Relaxed point defects in BiLuNa2Te4 (P2/m)

Each is one defect in a periodic cell, named by the atoms that it adds and removes. Nearby atoms may have rearranged, and its site needn't be the most stable one. Unless it was free, the lattice is the bulk crystal's, which may come from another functional.

One interstitial H atom (Bi4HLu4Na8Te16, net moment 1 μB), relaxed in r2SCAN+rVV10 with the lattice free:
33
Lattice="-5.1751 -0.0839 -7.475 -7.7461 -8.9 -0.0803 -7.6142 8.7857 0.024" pbc="T T T"
Bi -12.89 -4.622 -7.52
Lu -16.775 -2.453 -7.489
Lu -9.034 -2.378 -7.456
Lu -16.662 1.987 -7.494
Lu -8.97 2.072 -7.402
Bi -12.8 4.229 -7.404
Bi -12.805 8.644 -7.437
Bi -12.713 0.005 -7.326
Te -11.575 -6.851 -5.794
Te -15.461 -4.62 -5.784
Te -15.449 -0.253 -5.822
Te -11.54 -2.4 -5.743
Te -7.783 -0.174 -5.711
Te -15.448 4.181 -5.732
Te -11.474 6.467 -5.642
Te -11.333 2.257 -5.504
Na -10.419 -4.754 -3.914
Na -14.112 -2.376 -3.765
Na -6.456 -2.35 -3.722
Na -10.275 -0.142 -3.731
Na -14.073 2.044 -3.741
Na -6.415 2.072 -3.706
Na -10.16 8.702 -3.69
Na -10.135 4.39 -3.617
Te -9.271 -2.628 -1.989
Te -9.075 -6.744 -1.803
Te -5.081 -4.485 -1.741
Te -12.756 -0.137 -1.745
Te -5.033 -0.042 -1.673
Te -8.973 2.111 -1.724
Te -5.048 4.329 -1.67
Te -8.965 6.533 -1.696
H -8.277 -1.25 -1.149
